Relaxed surfaces of Zr5N6Cs (P63/mmc)

Miller indices refer to the conventional cell with roughly a = 3.3 Å, c = 35.1 Å. A slab's termination, or an adsorbate's site, needn't be the most stable one. Unless it was free, the lattice is the bulk crystal's, which may come from another functional.

A (0001) slab (4 Cs, 24 N and 20 Zr atoms), relaxed in r2SCAN+rVV10 with the first 38 atoms held:
48
Lattice="3.2875 0 0 0 5.6942 0 0 0 51.4791" pbc="T T F"
N 0 0 13.056
N 1.644 2.847 13.056
Zr 0 1.898 14.382
Zr 1.644 4.745 14.382
N 1.644 0.949 15.639
N 0 3.796 15.639
Zr 0 0 16.965
Zr 1.644 2.847 16.965
N 0 1.898 18.291
N 1.644 4.745 18.291
Zr 1.644 0.949 19.547
Zr 0 3.796 19.547
N 0 0 20.873
N 1.644 2.847 20.873
Zr 0 1.898 22.314
Zr 1.644 4.745 22.314
N 1.644 0.949 23.286
N 0 3.796 23.286
Cs 0 0 25.74
Cs 1.644 2.847 25.74
N 1.644 0.949 28.193
N 0 3.796 28.193
Zr 0 1.898 29.165
Zr 1.644 4.745 29.165
N 0 0 30.606
N 1.644 2.847 30.606
Zr 1.644 0.949 31.932
Zr 0 3.796 31.932
N 0 1.898 33.188
N 1.644 4.745 33.188
Zr 0 0 34.514
Zr 1.644 2.847 34.514
N 1.644 0.949 35.84
N 0 3.796 35.84
Zr 0 1.898 37.097
Zr 1.644 4.745 37.097
N 0 0 38.423
N 1.644 2.847 38.423
Cs 0 0.097 8.331
N 1.644 4.769 10.631
N 0 1.874 10.682
Zr 0 3.784 11.536
Zr 1.644 0.96 11.624
Zr 1.644 0.937 39.943
Zr 0 3.807 39.855
N 0 1.922 40.849
N 1.644 4.722 40.797
Cs 1.644 2.944 43.148

A (10-12) slab (8 Cs, 48 N and 40 Zr atoms), relaxed in r2SCAN+rVV10 with the first 36 atoms held:
96
Lattice="3.2875 0 0 0 35.558 0 0 0 27.6214" pbc="T T F"
N 0 12.553 11.78
N 1.644 30.332 11.78
Zr 0 1.333 11.882
Zr 1.644 21.844 12.325
N 0 27.799 12.33
Zr 0 16.411 12.406
Zr 1.644 34.19 12.406
N 0 5.024 12.481
Zr 1.644 10.979 12.486
Zr 0 31.489 12.929
N 1.644 2.49 13.031
N 0 20.269 13.031
N 1.644 14.951 13.13
N 0 9.868 13.267
Zr 1.644 28.606 13.422
N 0 35.347 13.555
Cs 1.644 7.294 13.811
Zr 1.644 18.808 13.756
Cs 0 25.073 13.811
Zr 0 13.558 13.866
N 1.644 32.578 14.067
Zr 0 3.761 14.199
N 1.644 22.499 14.355
N 0 17.416 14.491
N 1.644 12.097 14.59
N 0 29.876 14.59
Zr 1.644 0.877 14.693
Zr 0 21.388 15.136
N 1.644 27.343 15.14
Zr 1.644 15.955 15.216
Zr 0 33.734 15.216
N 1.644 4.568 15.291
Zr 0 10.523 15.296
Zr 1.644 31.033 15.739
N 0 2.035 15.842
N 1.644 19.814 15.842
Cs 0 26.109 7.563
Zr 0 14.411 8.494
Zr 0 4.336 8.749
N 1.644 23.386 8.808
N 1.644 33.487 8.852
N 1.644 13.049 8.985
Zr 1.644 1.616 9.207
N 0 18.171 9.174
N 0 30.643 9.264
N 1.644 5.293 9.496
Zr 0 22.43 9.497
N 1.644 27.863 9.511
Zr 1.644 17.028 9.562
Zr 0 34.372 9.588
Zr 0 11.636 9.853
Zr 1.644 31.59 9.894
N 0 2.882 10.287
Zr 0 28.777 10.323
Cs 0 7.837 10.426
N 1.644 10.412 10.403
N 0 15.454 10.356
N 1.644 20.693 10.358
N 1.644 0.187 10.847
Zr 0 19.429 10.81
Cs 1.644 25.501 10.879
Zr 1.644 14.054 11.092
N 0 33.055 11.395
Zr 1.644 4.185 11.457
N 0 22.91 11.556
N 1.644 17.878 11.709
N 0 14.489 15.913
N 1.644 9.457 16.066
Zr 0 28.181 16.164
N 1.644 34.869 16.226
Zr 0 18.312 16.529
Cs 0 6.865 16.742
Zr 1.644 12.937 16.811
N 0 32.179 16.774
N 0 21.954 17.218
Cs 1.644 24.529 17.196
Zr 1.644 3.59 17.299
N 0 11.674 17.264
N 1.644 16.913 17.265
N 1.644 29.485 17.335
Zr 0 0.776 17.727
Zr 1.644 20.731 17.768
Zr 1.644 33.552 18.033
N 0 4.504 18.111
Zr 1.644 9.936 18.125
Zr 0 15.339 18.059
N 0 27.074 18.125
N 1.644 1.724 18.358
N 1.644 14.196 18.447
Zr 0 30.751 18.414
N 0 19.318 18.636
N 0 8.981 18.813
N 0 34.437 18.769
Zr 1.644 28.031 18.873
Zr 1.644 17.955 19.128
Cs 1.644 6.257 20.058

A (10-13) slab (8 Cs, 48 N and 40 Zr atoms), relaxed in r2SCAN+rVV10 with the first 36 atoms held:
96
Lattice="3.2875 0 0 1.6438 36.1234 0 0 0 27.3332" pbc="T T F"
Zr 1.644 19.337 11.685
Zr 3.288 32.043 11.847
N 1.644 12.581 11.995
N 1.644 5.02 12.108
Zr 1.644 29.13 12.115
Cs 3.288 25.578 12.227
N 3.288 17.891 12.31
N 3.288 2.452 12.46
Zr 3.288 10.956 12.576
N 1.644 22.969 12.569
N 3.288 35.841 12.771
Zr 1.644 16.379 12.919
N 1.644 33.04 13.066
N 1.644 9.788 13.269
Zr 3.288 21.801 13.262
N 3.288 30.306 13.378
N 3.288 14.866 13.528
Cs 3.288 7.18 13.61
Zr 1.644 3.627 13.723
N 1.644 27.738 13.73
N 1.644 20.177 13.843
Zr 3.288 0.714 13.991
Zr 1.644 13.421 14.152
Zr 3.288 34.104 14.302
Zr 3.288 18.664 14.452
Zr 1.644 31.37 14.614
N 3.288 11.908 14.761
N 3.288 4.347 14.874
Zr 3.288 28.457 14.881
Cs 1.644 24.905 14.994
N 1.644 17.218 15.077
N 1.644 1.778 15.226
Zr 1.644 10.283 15.342
N 3.288 22.296 15.336
N 1.644 35.168 15.538
Zr 3.288 15.706 15.685
Zr 1.644 4.653 8.313
N 1.644 30.581 8.288
Zr 3.288 1.945 8.531
N 1.644 21.314 8.662
Cs 1.644 26.066 8.712
Zr 1.644 14.687 8.824
Zr 3.288 35.35 8.898
Zr 3.288 20.211 9.055
Zr 1.644 32.51 9.106
N 3.288 5.536 9.167
N 3.288 13.289 9.233
Zr 3.288 29.991 9.427
N 1.644 3.074 9.738
N 1.644 18.52 9.663
N 3.288 23.882 9.92
N 3.288 0.32 10.018
Zr 1.644 11.82 10
Zr 3.288 17.097 10.118
Cs 1.644 7.993 10.282
Zr 1.644 22.737 10.343
N 3.288 33.712 10.336
N 3.288 10.566 10.454
N 1.644 15.602 10.795
N 3.288 28.451 10.893
N 1.644 31.001 10.863
Zr 3.288 4.285 11.018
N 3.288 20.736 11.129
Zr 1.644 1.398 11.176
Zr 3.288 14.152 11.389
Zr 1.644 34.762 11.488
N 3.288 32.415 15.628
N 3.288 9.186 16.038
Zr 1.644 21.136 15.952
N 1.644 29.676 16.069
N 1.644 14.213 16.306
N 3.288 27.05 16.425
N 3.288 19.523 16.577
Zr 3.288 3.127 16.682
Cs 1.644 6.497 16.909
Zr 1.644 0.306 17.007
Zr 3.288 12.629 17.047
Zr 1.644 17.93 17.182
Zr 1.644 33.63 17.32
N 1.644 11.36 17.385
Zr 1.644 28.048 17.568
Zr 3.288 30.763 17.609
N 1.644 3.802 17.691
N 3.288 1.212 17.761
N 3.288 16.582 17.761
N 3.288 34.581 17.99
Zr 3.288 9.618 18.149
N 1.644 21.554 18.155
N 1.644 31.788 18.213
Cs 3.288 24.049 18.291
Zr 1.644 14.986 18.359
N 3.288 28.935 18.518
Zr 3.288 20.358 18.554
N 1.644 8.73 18.807
N 3.288 13.842 18.762
Cs 3.288 2.942 20.045

A (10-12) slab (8 Cs, 48 N and 40 Zr atoms), relaxed in r2SCAN+rVV10 with the first 36 atoms held:
96
Lattice="3.2875 0 0 0 35.558 0 0 0 27.7723" pbc="T T F"
N 1.644 14.951 11.8
N 0 9.868 11.937
Zr 1.644 28.606 12.093
N 0 35.347 12.225
Zr 1.644 18.808 12.426
Cs 1.644 7.294 12.481
Zr 0 13.558 12.536
Cs 0 25.073 12.481
N 1.644 32.578 12.737
Zr 0 3.761 12.869
N 1.644 22.499 13.025
N 0 17.416 13.162
N 1.644 12.097 13.26
N 0 29.876 13.26
Zr 1.644 0.877 13.363
Zr 0 21.388 13.806
N 1.644 27.343 13.811
Zr 1.644 15.955 13.886
Zr 0 33.734 13.886
N 1.644 4.568 13.962
Zr 0 10.523 13.966
Zr 1.644 31.033 14.409
N 0 2.035 14.512
N 1.644 19.814 14.512
N 0 14.495 14.611
N 1.644 9.412 14.747
Zr 0 28.15 14.903
N 1.644 34.891 15.035
Zr 0 18.352 15.236
Cs 0 6.838 15.291
Zr 1.644 13.102 15.346
Cs 1.644 24.617 15.291
N 0 32.122 15.547
Zr 1.644 3.305 15.68
N 0 22.043 15.835
N 1.644 16.96 15.972
N 1.644 29.746 8.147
Zr 0 34.511 8.459
Zr 0 11.518 8.593
Zr 1.644 31.739 8.809
Cs 1.644 25.274 8.931
Cs 0 7.889 9.146
N 1.644 10.373 9.078
N 0 2.948 9.234
N 0 15.289 9.275
N 1.644 20.54 9.26
Zr 0 29.244 9.322
N 1.644 0.064 9.444
Zr 1.644 14.13 9.666
Zr 0 19.467 9.734
N 0 33.052 9.976
Zr 1.644 3.978 10.134
N 0 23.2 10.311
Zr 0 1.326 10.412
N 0 12.52 10.475
N 1.644 17.858 10.521
N 1.644 30.369 10.688
Zr 1.644 22.092 10.822
N 0 27.839 10.93
Zr 0 16.412 10.983
Zr 1.644 34.148 11.148
N 0 5.024 11.159
Zr 1.644 10.977 11.248
Zr 0 31.47 11.566
N 1.644 2.47 11.674
N 0 20.15 11.759
N 0 11.782 15.965
N 1.644 29.442 16.044
Zr 0 0.47 16.055
Zr 0 15.514 16.598
Zr 1.644 20.921 16.554
N 0 26.859 16.551
N 0 4.034 16.69
Zr 1.644 33.266 16.761
Zr 1.644 9.768 16.937
N 1.644 1.481 17.245
N 0 19.378 17.294
N 0 8.696 17.441
N 1.644 14.104 17.363
Zr 0 30.614 17.499
Zr 1.644 27.912 17.616
N 0 34.592 17.785
Zr 1.644 17.825 17.993
Zr 0 12.359 18.118
N 1.644 31.739 18.056
N 1.644 11.286 18.523
N 0 28.869 18.525
Zr 1.644 0.143 18.72
Zr 0 3.272 18.664
N 0 16.407 18.71
N 1.644 21.505 18.712
Cs 0 23.99 18.654
Zr 1.644 15.057 19.228
Zr 0 20.343 19.209
N 1.644 4.054 19.446
Cs 1.644 7.001 19.462

A (10-10) slab (8 Cs, 48 N and 40 Zr atoms), relaxed in r2SCAN+rVV10 with the first 32 atoms held:
96
Lattice="3.2875 0 0 0 35.0991 0 0 0 26.8194" pbc="T T F"
Zr 1.644 2.582 11.986
N 1.644 6.321 11.986
N 1.644 11.229 11.986
Zr 1.644 14.967 11.986
N 1.644 18.875 11.986
Zr 1.644 22.899 11.986
Zr 1.644 29.749 11.986
N 1.644 33.773 11.986
Zr 0 0 12.935
N 0 3.909 12.935
Cs 0 8.775 12.935
N 0 13.641 12.935
Zr 0 17.55 12.935
N 0 21.458 12.935
Cs 0 26.324 12.935
N 0 31.19 12.935
N 1.644 1.326 13.884
Zr 1.644 5.35 13.884
Zr 1.644 12.2 13.884
N 1.644 16.224 13.884
Zr 1.644 20.132 13.884
N 1.644 23.87 13.884
N 1.644 28.778 13.884
Zr 1.644 32.517 13.884
Zr 0 2.582 14.833
N 0 6.321 14.833
N 0 11.229 14.833
Zr 0 14.967 14.833
N 0 18.875 14.833
Zr 0 22.899 14.833
Zr 0 29.749 14.833
N 0 33.773 14.833
N 1.644 22.322 7.908
N 1.644 30.327 7.908
Zr 1.644 5.167 8.414
Zr 1.644 12.383 8.414
Zr 1.644 20.276 8.359
Zr 1.644 32.373 8.359
N 1.644 1.354 8.493
N 1.644 16.196 8.493
Zr 0 2.421 9.053
N 0 6.192 9.073
N 0 11.358 9.073
Zr 0 15.129 9.053
Zr 0 22.671 9.142
Zr 0 29.978 9.142
N 0 18.934 9.2
N 0 33.714 9.2
Cs 1.644 8.775 9.543
Cs 1.644 26.324 9.563
Zr 1.644 17.608 10.001
Zr 1.644 35.041 10.001
N 1.644 3.915 10.125
N 1.644 13.635 10.125
N 1.644 21.385 10.331
N 1.644 31.264 10.331
N 0 23.885 10.944
N 0 28.764 10.944
N 0 1.297 11.014
N 0 16.252 11.014
Zr 0 5.352 11.119
Zr 0 12.198 11.119
Zr 0 20.175 11.086
Zr 0 32.473 11.086
Zr 1.644 -0.003 15.661
N 1.644 3.782 15.65
N 1.644 13.768 15.65
Zr 1.644 17.553 15.661
N 1.644 21.442 15.783
N 1.644 31.207 15.783
Cs 1.644 8.775 15.863
Cs 1.644 26.324 16.047
N 0 1.27 16.668
N 0 16.279 16.668
N 0 23.863 16.698
N 0 28.785 16.698
Zr 0 20.139 16.857
Zr 0 32.509 16.857
Zr 0 5.648 16.978
Zr 0 11.901 16.978
N 1.644 6.627 17.64
N 1.644 10.923 17.64
N 1.644 18.72 17.595
Zr 1.644 22.716 17.609
Zr 1.644 29.933 17.609
N 1.644 33.929 17.595
Zr 1.644 2.889 17.677
Zr 1.644 14.661 17.677
N 0 3.874 18.251
N 0 13.676 18.251
N 0 21.535 18.283
N 0 31.114 18.283
Zr 0 0.081 18.362
Zr 0 17.469 18.362
Cs 0 8.775 19.306
Cs 0 26.324 19.43

A (10-11) slab (8 Cs, 48 N and 40 Zr atoms), relaxed in r2SCAN+rVV10 with the first 36 atoms held:
96
Lattice="3.2875 0 0 1.6438 35.2144 0 0 0 27.7809" pbc="T T F"
N 1.644 30.858 11.815
Zr 3.288 19.759 11.866
N 1.644 10.808 12.093
Zr 1.644 34.754 12.131
N 3.288 23.485 12.169
N 3.288 3.436 12.447
Zr 1.644 14.534 12.395
N 3.288 28.377 12.566
N 1.644 18.43 12.711
Cs 3.288 8.286 12.84
Zr 3.288 32.103 12.868
Zr 1.644 22.441 13.036
N 1.644 0.784 13.184
N 3.288 13.136 13.234
Zr 1.644 4.795 13.509
Zr 3.288 17.032 13.55
Zr 1.644 29.268 13.59
N 3.288 20.928 13.866
N 1.644 33.279 13.915
Zr 1.644 11.623 14.063
Zr 3.288 1.96 14.231
Cs 3.288 25.778 14.259
N 1.644 15.634 14.388
N 3.288 5.686 14.534
Zr 1.644 19.529 14.704
N 3.288 30.628 14.652
N 3.288 10.578 14.93
N 1.644 23.255 15.007
Zr 3.288 34.524 14.968
Zr 3.288 14.304 15.233
N 1.644 3.205 15.284
N 1.644 28.147 15.403
N 3.288 18.2 15.549
Cs 1.644 8.055 15.678
Zr 1.644 31.873 15.706
Zr 3.288 22.21 15.874
Cs 3.288 26.377 7.919
Zr 3.288 3.718 8.303
Cs 1.644 8.034 8.578
Zr 1.644 12.12 8.629
N 3.288 21.225 8.575
N 3.288 5.577 8.739
N 1.644 15.973 9.002
Zr 1.644 20.22 9.131
N 3.288 11.066 9.204
N 3.288 31.12 9.286
N 1.644 23.978 9.378
Zr 3.288 14.853 9.487
Zr 3.288 34.981 9.484
N 1.644 3.482 9.658
N 1.644 28.321 9.746
N 3.288 18.639 10.047
Zr 3.288 22.963 9.96
Zr 1.644 32.034 9.975
N 3.288 0.907 10.367
N 1.644 13.308 10.419
Zr 3.288 29.266 10.488
Zr 1.644 17.256 10.591
Zr 3.288 5.093 10.773
N 1.644 20.997 11.118
N 3.288 33.569 11.094
Zr 1.644 2.182 11.348
Zr 3.288 11.806 11.292
Cs 1.644 26.029 11.32
N 3.288 15.894 11.539
N 1.644 5.96 11.703
N 3.288 0.58 16.003
N 1.644 12.998 15.988
Zr 3.288 4.609 16.301
Zr 1.644 16.798 16.29
Zr 3.288 29.04 16.339
N 1.644 20.703 16.691
N 3.288 33.072 16.716
Zr 3.288 11.188 16.993
Zr 1.644 1.818 17.164
N 3.288 15.434 17.172
N 1.644 5.431 17.399
N 1.644 30.395 17.431
Zr 3.288 19.201 17.5
N 1.644 10.201 17.685
Cs 1.644 25.488 17.664
N 3.288 3.111 18.044
N 3.288 22.875 17.961
Zr 1.644 34.429 18.012
Zr 1.644 13.785 18.08
N 1.644 17.855 18.333
N 3.288 28.043 18.321
N 1.644 0.325 18.52
Zr 1.644 21.786 18.546
N 3.288 12.744 18.633
Zr 3.288 31.804 18.607
Zr 3.288 16.547 18.948
Zr 1.644 4.288 18.967
Zr 1.644 29.018 19.044
N 1.644 32.786 19.268
Cs 3.288 10.055 20.151

A (10-11) slab (8 Cs, 48 N and 40 Zr atoms), relaxed in r2SCAN+rVV10 with the first 37 atoms held:
96
Lattice="3.2875 0 0 1.6438 35.2144 0 0 0 27.5835" pbc="T T F"
Zr 3.288 19.759 11.669
N 1.644 10.808 11.895
Zr 1.644 34.754 11.933
N 3.288 23.485 11.971
N 3.288 3.436 12.249
Zr 1.644 14.534 12.197
N 3.288 28.377 12.368
N 1.644 18.43 12.513
Cs 3.288 8.286 12.643
Zr 3.288 32.103 12.67
Zr 1.644 22.441 12.839
N 1.644 0.784 12.986
N 3.288 13.136 13.036
Zr 1.644 4.795 13.312
Zr 3.288 17.032 13.352
Zr 1.644 29.268 13.393
N 3.288 20.928 13.668
N 1.644 33.279 13.718
Zr 1.644 11.623 13.866
Zr 3.288 1.96 14.034
Cs 3.288 25.778 14.062
N 1.644 15.634 14.191
N 3.288 5.686 14.336
Zr 1.644 19.529 14.507
N 3.288 30.628 14.455
N 3.288 10.578 14.733
N 1.644 23.255 14.809
Zr 3.288 34.524 14.771
Zr 3.288 14.304 15.035
N 1.644 3.205 15.087
N 1.644 28.147 15.206
N 3.288 18.2 15.351
Cs 1.644 8.055 15.48
Zr 1.644 31.873 15.508
Zr 3.288 22.21 15.677
N 3.288 0.554 15.824
N 1.644 12.906 15.874
Cs 3.288 26.289 7.742
Zr 3.288 3.717 8.106
Cs 1.644 8.041 8.399
Zr 1.644 12.146 8.424
N 3.288 5.577 8.542
N 1.644 15.996 8.822
N 3.288 11.085 9
Zr 1.644 20.045 9.035
N 1.644 23.821 9.167
N 3.288 31.099 9.168
Zr 3.288 14.883 9.284
Zr 3.288 34.987 9.281
N 1.644 3.479 9.461
N 1.644 28.29 9.543
N 3.288 18.742 9.703
Zr 1.644 32.058 9.808
Zr 3.288 22.878 9.882
N 3.288 0.907 10.169
N 1.644 13.309 10.221
Zr 3.288 29.232 10.284
Zr 1.644 17.289 10.444
Zr 3.288 5.092 10.575
N 1.644 21.06 10.83
N 3.288 33.57 10.902
Zr 3.288 11.799 11.086
Cs 1.644 25.996 11.106
Zr 1.644 2.181 11.153
N 3.288 15.85 11.34
N 1.644 5.959 11.504
N 1.644 30.973 11.749
Zr 3.288 4.606 16.104
Zr 1.644 16.778 16.089
Zr 3.288 29.036 16.148
N 1.644 20.651 16.514
N 3.288 33.068 16.52
Zr 3.288 11.173 16.804
Zr 1.644 1.806 16.968
N 3.288 15.414 16.989
N 1.644 5.422 17.204
N 1.644 30.391 17.23
Cs 1.644 25.433 17.422
N 1.644 10.171 17.493
Zr 3.288 19.256 17.467
N 3.288 22.965 17.617
N 3.288 3.104 17.847
Zr 1.644 34.424 17.82
Zr 1.644 13.741 17.897
N 1.644 17.795 18.097
N 3.288 28.052 18.123
N 1.644 0.321 18.333
Zr 1.644 21.747 18.409
Zr 3.288 31.799 18.409
N 3.288 12.715 18.479
Zr 1.644 4.274 18.769
Zr 3.288 16.492 18.764
Zr 1.644 29.013 18.848
N 3.288 20.528 19.005
N 1.644 32.777 19.074
Cs 3.288 10.003 19.95
